Relaxed structures from a DFT study of gaseous MgF2; name: magnesium difluoride

They can include metastable forms and fragments. An ion may have rearranged or come apart. Learned potentials proposed many of the starting structures.

The neutral form of MgF2 (2 F and 1 Mg atoms, singlet), relaxed in ωB97X-D3(BJ):
3
pbc="F F F"
Mg 0 0 0
F 1.632 -0.171 0.615
F -1.632 0.171 -0.615

The cation of MgF2 (2 F and 1 Mg atoms, charge +1, doublet), relaxed in ωB97X-D3(BJ):
3
pbc="F F F"
Mg 0.239 -0.503 -0.841
F 0.828 0.132 0.761
F -1.067 0.37 0.08

The anion of MgF2 (2 F and 1 Mg atoms, charge -1, doublet), relaxed in ωB97X-D3(BJ):
3
pbc="F F F"
Mg 0.19 -0.108 -0.536
F 1.402 -0.103 0.829
F -1.592 0.212 -0.293
